Relaxed structures from a DFT study of HF adsorbed on hydroxylated monoclinic ZrO2(-111), with 2.3 terminal OH, 2.3 bridging OH and 2.3 H2O per nm²

They can include metastable forms and reference structures, such as a clean host or a free molecule. Learned potentials proposed many of the starting structures, and made any amorphous part.

A slab (FH25O84Zr36), relaxed in r2SCAN+rVV10 with the first 54 atoms held:
146
Lattice="11.9703 0 0 -4.9808 11.1149 0 0 0 28" pbc="T T F"
H 5.86 0.413 5.001
H 0.212 4.119 5
H 6.529 7.819 5
H 2.756 1.686 5.136
H 9.077 5.382 5.142
H 3.428 9.094 5.138
O 3.111 2.58 5.241
H 2.304 3.185 5.204
O -2.541 6.278 5.242
H 8.622 6.88 5.203
O 3.781 9.988 5.242
H 2.974 10.592 5.203
O 6.649 0.411 5.551
O 0.999 4.117 5.552
O 7.317 7.815 5.551
H 7.423 2.475 5.791
H 1.771 6.178 5.792
H -3.879 9.885 5.791
O 7.936 3.178 6.227
O 2.284 6.881 6.227
O -3.366 10.587 6.227
O 10.723 0.509 6.805
O 5.073 4.215 6.805
O -0.578 7.92 6.805
O 4.259 0.51 6.94
O -1.391 4.214 6.941
O 4.928 7.92 6.941
Zr 3.949 6.026 7.35
Zr -1.702 9.731 7.35
Zr 9.599 2.321 7.351
Zr 3.822 2.596 7.441
Zr -1.828 6.301 7.441
Zr 4.492 10.006 7.441
O 8.315 0.715 7.514
O 2.665 4.42 7.515
O -2.986 8.125 7.513
Zr 6.312 0.16 7.612
O 1.773 2 7.566
Zr 0.662 3.865 7.612
O 8.094 5.705 7.568
Zr 6.982 7.569 7.612
O 2.442 9.41 7.565
Zr 0.514 0.441 7.912
Zr 6.833 4.146 7.912
Zr 1.183 7.851 7.912
O 5.869 2.146 8.228
O 0.219 5.851 8.228
O 6.539 9.556 8.228
O -0.573 2.288 8.497
O 5.747 5.994 8.497
O 0.096 9.698 8.497
O 8.567 3.174 8.825
O 2.917 6.88 8.825
O -2.733 10.584 8.825
O 3.769 2.889 9.493
O -1.88 6.599 9.496
O 4.439 10.3 9.492
O 6.67 0.195 9.877
O 1.024 3.897 9.879
O 7.345 7.608 9.88
O 0.223 0.332 10.049
O 6.543 4.042 10.048
O 0.89 7.745 10.047
Zr 5.515 2.043 10.4
Zr -0.134 5.745 10.4
Zr 6.186 9.452 10.402
O 4.25 0.457 10.677
Zr -0.255 2.34 10.66
O -1.4 4.16 10.658
Zr 6.063 6.052 10.658
O 4.917 7.869 10.659
Zr 0.414 9.753 10.661
O 9.736 1.734 10.832
Zr 8.59 3.556 10.843
O 4.085 5.442 10.835
Zr 2.935 7.262 10.846
O -1.565 9.141 10.833
Zr -2.712 10.957 10.852
Zr 8.471 0.148 11.073
Zr 2.82 3.857 11.075
Zr -2.828 7.559 11.085
O 1.794 1.848 11.457
O 8.111 5.567 11.453
O 2.45 9.269 11.456
O 7.309 1.995 11.604
O 1.658 5.703 11.608
O -3.993 9.405 11.616
O 4.572 3.016 11.979
O -1.077 6.702 11.988
O 5.236 10.417 11.981
O -0.252 2.687 12.688
O 6.07 6.41 12.686
O 0.395 10.08 12.7
O 8.911 3.592 12.99
O 3.254 7.309 13.004
O -2.382 10.988 13.028
O 8.114 0.045 13.233
O 2.466 3.751 13.23
O -3.155 7.47 13.256
Zr 1.501 1.747 13.592
Zr 7.817 5.455 13.585
Zr 2.158 9.158 13.6
O 0.24 0.189 13.935
O 5.664 1.486 13.92
Zr 7.678 2.027 13.856
O 6.571 3.897 13.932
O 0.015 5.159 13.941
Zr 2.024 5.725 13.874
O 6.326 8.881 13.933
Zr -3.656 9.434 13.892
Zr 4.512 3.322 14.023
Zr -1.115 6.956 14.041
O 0.915 7.582 13.971
Zr 5.173 10.713 14.031
Zr -1.275 3.561 14.163
Zr 5.044 7.287 14.158
Zr -0.572 11.037 14.163
O 4.079 5.385 14.544
O 9.717 1.675 14.554
O 3.271 1.705 14.679
O -2.396 5.359 14.665
O -1.57 9.085 14.651
O 3.93 9.096 14.684
O 1.096 10.184 15.237
O 0.411 2.731 15.262
O 6.723 6.442 15.263
H 0.922 3.445 15.69
H 7.231 7.144 15.709
H 1.603 10.871 15.707
O 7.31 1.743 15.908
O 1.697 5.383 15.916
H -1.464 9.113 15.938
O -4.017 9.173 15.933
O 5.211 3.297 16.228
O -0.545 6.762 16.249
O 5.856 10.681 16.229
H 6.01 2.683 16.268
H 0.344 6.319 16.329
H 6.668 10.07 16.26
H 11.189 0.453 16.388
H 5.574 4.184 16.36
H 8.084 1.73 16.478
H 2.489 5.364 16.461
H -3.288 9.196 16.572
H -0.582 7.573 16.79
F -1.429 9.152 17.006

A slab (FH25O84Zr36), relaxed in r2SCAN+rVV10 with the first 54 atoms held:
146
Lattice="11.9703 0 0 -4.9808 11.1149 0 0 0 28" pbc="T T F"
H 5.86 0.413 5.001
H 0.212 4.119 5
H 6.529 7.819 5
H 2.756 1.686 5.136
H 9.077 5.382 5.142
H 3.428 9.094 5.138
O 3.111 2.58 5.241
H 2.304 3.185 5.204
O -2.541 6.278 5.242
H 8.622 6.88 5.203
O 3.781 9.988 5.242
H 2.974 10.592 5.203
O 6.649 0.411 5.551
O 0.999 4.117 5.552
O 7.317 7.815 5.551
H 7.423 2.475 5.791
H 1.771 6.178 5.792
H -3.879 9.885 5.791
O 7.936 3.178 6.227
O 2.284 6.881 6.227
O -3.366 10.587 6.227
O 10.723 0.509 6.805
O 5.073 4.215 6.805
O -0.578 7.92 6.805
O 4.259 0.51 6.94
O -1.391 4.214 6.941
O 4.928 7.92 6.941
Zr 3.949 6.026 7.35
Zr -1.702 9.731 7.35
Zr 9.599 2.321 7.351
Zr 3.822 2.596 7.441
Zr -1.828 6.301 7.441
Zr 4.492 10.006 7.441
O 8.315 0.715 7.514
O 2.665 4.42 7.515
O -2.986 8.125 7.513
Zr 6.312 0.16 7.612
O 1.773 2 7.566
Zr 0.662 3.865 7.612
O 8.094 5.705 7.568
Zr 6.982 7.569 7.612
O 2.442 9.41 7.565
Zr 0.514 0.441 7.912
Zr 6.833 4.146 7.912
Zr 1.183 7.851 7.912
O 5.869 2.146 8.228
O 0.219 5.851 8.228
O 6.539 9.556 8.228
O -0.573 2.288 8.497
O 5.747 5.994 8.497
O 0.096 9.698 8.497
O 8.567 3.174 8.825
O 2.917 6.88 8.825
O -2.733 10.584 8.825
O 3.768 2.886 9.494
O -1.879 6.602 9.499
O 4.44 10.299 9.493
O 6.671 0.195 9.88
O 1.022 3.905 9.88
O 7.345 7.607 9.881
O 0.22 0.332 10.047
O 6.542 4.04 10.048
O 0.891 7.745 10.048
Zr 5.514 2.042 10.401
Zr -0.138 5.752 10.41
Zr 6.188 9.449 10.402
O 4.251 0.457 10.679
Zr -0.256 2.345 10.658
O -1.403 4.164 10.661
Zr 6.066 6.051 10.66
O 4.92 7.866 10.664
Zr 0.412 9.753 10.663
O 9.734 1.733 10.833
Zr 8.589 3.557 10.844
O 4.085 5.44 10.83
Zr 2.939 7.255 10.843
O -1.566 9.149 10.835
Zr -2.717 10.964 10.844
Zr 8.474 0.146 11.073
Zr 2.818 3.856 11.077
Zr -2.824 7.559 11.09
O 1.785 1.857 11.448
O 2.459 9.262 11.45
O 8.108 5.565 11.452
O 7.309 1.993 11.61
O 1.659 5.705 11.615
O -3.991 9.405 11.614
O 4.574 3.017 11.981
O -1.073 6.725 11.997
O 5.238 10.412 11.986
O -0.26 2.69 12.685
O 6.063 6.394 12.692
O 0.421 10.078 12.704
O 8.902 3.598 12.992
O 3.254 7.31 13.004
O -2.399 11.015 13.002
O 8.111 0.032 13.232
O 2.465 3.746 13.228
O -3.182 7.453 13.253
Zr 1.486 1.756 13.591
Zr 7.817 5.449 13.59
Zr 2.183 9.145 13.58
Zr 7.664 2.016 13.848
O 0.241 0.186 13.938
O 5.65 1.46 13.919
O 0.005 5.172 13.927
Zr 2.012 5.72 13.88
Zr -3.634 9.429 13.879
Zr 4.508 3.301 14.028
O 6.569 3.88 13.964
O 0.931 7.601 14.025
O 6.332 8.875 13.96
Zr 5.182 10.71 14.034
Zr -1.133 7.006 14.069
Zr -0.629 10.996 14.14
Zr -1.279 3.579 14.159
Zr 5.047 7.278 14.168
O 9.705 1.675 14.549
O 4.069 5.379 14.553
O -1.569 9.096 14.562
O 3.256 1.69 14.682
O -2.399 5.373 14.675
O 3.932 9.093 14.691
O 0.397 2.74 15.258
O 6.723 6.432 15.271
O 1.111 10.227 15.306
H 1.611 11.016 15.629
H 0.911 3.466 15.67
H 7.237 7.134 15.708
O 7.285 1.609 15.896
O 1.659 5.27 15.9
O -3.973 9.162 15.932
O 5.203 3.248 16.244
O 5.878 10.706 16.242
H 5.98 2.615 16.278
H 0.249 6.187 16.288
O -0.547 6.782 16.252
H 6.682 10.1 16.284
H 11.213 0.481 16.373
H 5.589 4.124 16.383
H 8.064 1.579 16.459
H 2.431 5.264 16.473
H -3.19 9.166 16.492
H 0.715 9.492 16.469
H -0.253 7.621 16.675
F 0.372 9.009 17.274

A slab (FH25O84Zr36), relaxed in r2SCAN+rVV10 with the first 54 atoms held:
146
Lattice="11.9703 0 0 -4.9808 11.1149 0 0 0 28" pbc="T T F"
H 5.86 0.413 5.001
H 0.212 4.119 5
H 6.529 7.819 5
H 2.756 1.686 5.136
H 9.077 5.382 5.142
H 3.428 9.094 5.138
O 3.111 2.58 5.241
H 2.304 3.185 5.204
O -2.541 6.278 5.242
H 8.622 6.88 5.203
O 3.781 9.988 5.242
H 2.974 10.592 5.203
O 6.649 0.411 5.551
O 0.999 4.117 5.552
O 7.317 7.815 5.551
H 7.423 2.475 5.791
H 1.771 6.178 5.792
H -3.879 9.885 5.791
O 7.936 3.178 6.227
O 2.284 6.881 6.227
O -3.366 10.587 6.227
O 10.723 0.509 6.805
O 5.073 4.215 6.805
O -0.578 7.92 6.805
O 4.259 0.51 6.94
O -1.391 4.214 6.941
O 4.928 7.92 6.941
Zr 3.949 6.026 7.35
Zr -1.702 9.731 7.35
Zr 9.599 2.321 7.351
Zr 3.822 2.596 7.441
Zr -1.828 6.301 7.441
Zr 4.492 10.006 7.441
O 8.315 0.715 7.514
O 2.665 4.42 7.515
O -2.986 8.125 7.513
Zr 6.312 0.16 7.612
O 1.773 2 7.566
Zr 0.662 3.865 7.612
O 8.094 5.705 7.568
Zr 6.982 7.569 7.612
O 2.442 9.41 7.565
Zr 0.514 0.441 7.912
Zr 6.833 4.146 7.912
Zr 1.183 7.851 7.912
O 5.869 2.146 8.228
O 0.219 5.851 8.228
O 6.539 9.556 8.228
O -0.573 2.288 8.497
O 5.747 5.994 8.497
O 0.096 9.698 8.497
O 8.567 3.174 8.825
O 2.917 6.88 8.825
O -2.733 10.584 8.825
O 3.772 2.902 9.491
O -1.873 6.617 9.49
O 4.444 10.3 9.485
O 6.679 0.193 9.87
O 1.03 3.909 9.879
O 7.337 7.608 9.889
O 0.223 0.341 10.046
O 6.537 4.048 10.052
O 0.891 7.74 10.051
Zr 5.525 2.036 10.379
Zr -0.136 5.75 10.396
Zr 6.191 9.452 10.397
O 4.249 0.454 10.627
O -1.407 4.161 10.608
Zr -0.259 2.352 10.654
Zr 6.055 6.062 10.719
O 4.917 7.864 10.678
Zr 0.416 9.748 10.654
Zr 8.584 3.573 10.835
Zr -2.709 10.967 10.839
O 9.745 1.743 10.857
O 4.081 5.435 10.858
Zr 2.946 7.253 10.86
O -1.554 9.139 10.861
Zr 8.476 0.155 11.055
Zr 2.814 3.855 11.076
Zr -2.834 7.559 11.075
O 1.792 1.866 11.442
O 8.101 5.579 11.441
O 2.475 9.255 11.445
O 7.31 2.011 11.59
O 1.655 5.707 11.622
O -3.988 9.413 11.6
O 4.565 2.968 11.969
O -1.115 6.635 11.993
O 5.238 10.404 11.965
O -0.21 2.803 12.679
O 0.441 10.151 12.667
O 6.041 6.374 12.766
O 8.929 3.625 12.977
O -2.371 11.025 12.987
O 3.305 7.29 13.097
O 8.122 0.082 13.184
O -3.181 7.48 13.237
O 2.503 3.772 13.251
Zr 1.512 1.764 13.566
Zr 7.807 5.465 13.575
Zr 2.18 9.175 13.569
O 0.869 7.626 13.746
O 0.239 0.23 13.788
Zr 7.693 2.028 13.839
O 5.684 1.427 13.941
O 6.585 3.847 13.929
Zr 1.979 5.766 13.869
Zr -3.618 9.463 13.861
Zr 4.564 3.179 13.989
Zr -1.144 7.031 14.031
O 6.357 8.938 14.034
Zr 5.188 10.78 13.999
O 0.059 5.195 14.114
Zr -1.281 3.603 14.157
Zr -0.601 10.954 14.155
Zr 5.075 7.421 14.35
O 9.724 1.728 14.527
O -1.567 9.089 14.528
O 4.107 5.237 14.641
O 3.932 9.243 14.63
O 3.272 1.655 14.691
O -2.378 5.395 14.678
O 6.83 6.388 15.235
O 0.366 2.637 15.28
O 1.071 10.101 15.26
H 4.109 5.363 15.601
H 1.597 10.805 15.686
O 7.342 1.625 15.888
H 0.887 3.208 15.856
O 1.887 6.072 15.923
H 7.276 6.859 15.946
O -3.863 9.548 15.925
H 11.233 0.728 16.209
O 5.281 3.206 16.243
H 0.511 6.716 16.212
O -0.402 7.18 16.189
O 5.925 10.931 16.177
H 6.042 2.542 16.262
F 4.467 7.164 16.255
H -0.195 8.121 16.285
H 6.756 10.364 16.256
H 5.736 4.05 16.372
H 2.61 6.516 16.389
H 8.122 1.601 16.451
H -3.088 9.507 16.489

A slab (FH25O84Zr36), relaxed in r2SCAN+rVV10 with the first 54 atoms held:
146
Lattice="11.9703 0 0 -4.9808 11.1149 0 0 0 28" pbc="T T F"
H 5.86 0.413 5.001
H 0.212 4.119 5
H 6.529 7.819 5
H 2.756 1.686 5.136
H 9.077 5.382 5.142
H 3.428 9.094 5.138
O 3.111 2.58 5.241
H 2.304 3.185 5.204
O -2.541 6.278 5.242
H 8.622 6.88 5.203
O 3.781 9.988 5.242
H 2.974 10.592 5.203
O 6.649 0.411 5.551
O 0.999 4.117 5.552
O 7.317 7.815 5.551
H 7.423 2.475 5.791
H 1.771 6.178 5.792
H -3.879 9.885 5.791
O 7.936 3.178 6.227
O 2.284 6.881 6.227
O -3.366 10.587 6.227
O 10.723 0.509 6.805
O 5.073 4.215 6.805
O -0.578 7.92 6.805
O 4.259 0.51 6.94
O -1.391 4.214 6.941
O 4.928 7.92 6.941
Zr 3.949 6.026 7.35
Zr -1.702 9.731 7.35
Zr 9.599 2.321 7.351
Zr 3.822 2.596 7.441
Zr -1.828 6.301 7.441
Zr 4.492 10.006 7.441
O 8.315 0.715 7.514
O 2.665 4.42 7.515
O -2.986 8.125 7.513
Zr 6.312 0.16 7.612
O 1.773 2 7.566
Zr 0.662 3.865 7.612
O 8.094 5.705 7.568
Zr 6.982 7.569 7.612
O 2.442 9.41 7.565
Zr 0.514 0.441 7.912
Zr 6.833 4.146 7.912
Zr 1.183 7.851 7.912
O 5.869 2.146 8.228
O 0.219 5.851 8.228
O 6.539 9.556 8.228
O -0.573 2.288 8.497
O 5.747 5.994 8.497
O 0.096 9.698 8.497
O 8.567 3.174 8.825
O 2.917 6.88 8.825
O -2.733 10.584 8.825
O 3.782 2.906 9.495
O -1.876 6.605 9.487
O 4.441 10.311 9.491
O 6.68 0.21 9.882
O 1.025 3.903 9.884
O 7.344 7.611 9.873
O 0.887 7.744 10.046
O 0.218 0.339 10.051
O 6.541 4.035 10.052
Zr 5.519 2.043 10.397
Zr -0.132 5.748 10.398
Zr 6.187 9.453 10.394
O 4.247 0.456 10.62
O -1.403 4.161 10.645
O 4.913 7.865 10.636
Zr -0.26 2.351 10.691
Zr 6.063 6.051 10.656
Zr 0.411 9.76 10.656
Zr 8.598 3.563 10.847
Zr 2.937 7.257 10.842
Zr -2.713 10.975 10.842
O 9.731 1.737 10.854
O 4.093 5.43 10.86
O -1.555 9.149 10.857
Zr 8.471 0.145 11.078
Zr 2.816 3.849 11.079
Zr -2.831 7.567 11.064
O 1.793 1.865 11.436
O 8.111 5.57 11.432
O 2.452 9.264 11.434
O 7.315 2.007 11.64
O 1.658 5.701 11.607
O -3.991 9.418 11.598
O 4.558 2.936 12.006
O -1.093 6.687 11.977
O 5.222 10.392 11.979
O -0.243 2.706 12.719
O 6.085 6.447 12.675
O 0.446 10.188 12.686
O 8.946 3.647 13.028
O 3.269 7.318 12.994
O -2.367 11.032 12.993
O 8.086 0.033 13.238
O 2.476 3.761 13.236
O -3.183 7.481 13.21
Zr 1.505 1.757 13.576
Zr 7.824 5.482 13.564
Zr 2.18 9.157 13.569
Zr 7.701 2.046 13.831
O 6.553 3.913 13.812
O 0.902 7.603 13.837
O 0.255 0.176 13.899
Zr 2.019 5.734 13.864
Zr -3.629 9.448 13.858
Zr 4.532 3.317 14.032
O 0.013 5.18 14.022
Zr -1.136 7.038 14.013
O 6.342 8.871 13.969
Zr 5.186 10.711 14.02
O 5.743 1.477 14.173
Zr 5.048 7.296 14.154
Zr -0.595 11.001 14.171
Zr -1.272 3.603 14.262
O 9.722 1.612 14.446
O 4.079 5.386 14.532
O -1.575 9.115 14.54
O 3.287 1.698 14.68
O -2.406 5.485 14.684
O 3.921 9.094 14.694
O 0.463 2.665 15.249
O 6.705 6.409 15.278
O 1.03 10.014 15.294
H 7.222 7.117 15.704
H 0.942 3.285 15.817
F 7.64 2.412 15.905
O 1.731 5.657 15.937
O -3.96 9.161 15.92
H 1.571 10.584 15.852
O 5.27 3.547 16.234
H 5.51 4.487 16.234
O -0.407 7.117 16.212
O 5.892 10.718 16.227
H 6.134 3.073 16.269
H 0.424 6.542 16.26
H -0.081 8.028 16.269
H 6.703 10.125 16.268
H 11.204 0.501 16.365
H 9.129 2.986 16.43
O 9.949 3.536 16.458
H 2.521 5.66 16.484
H -3.164 9.159 16.46
H 9.64 4.443 16.596
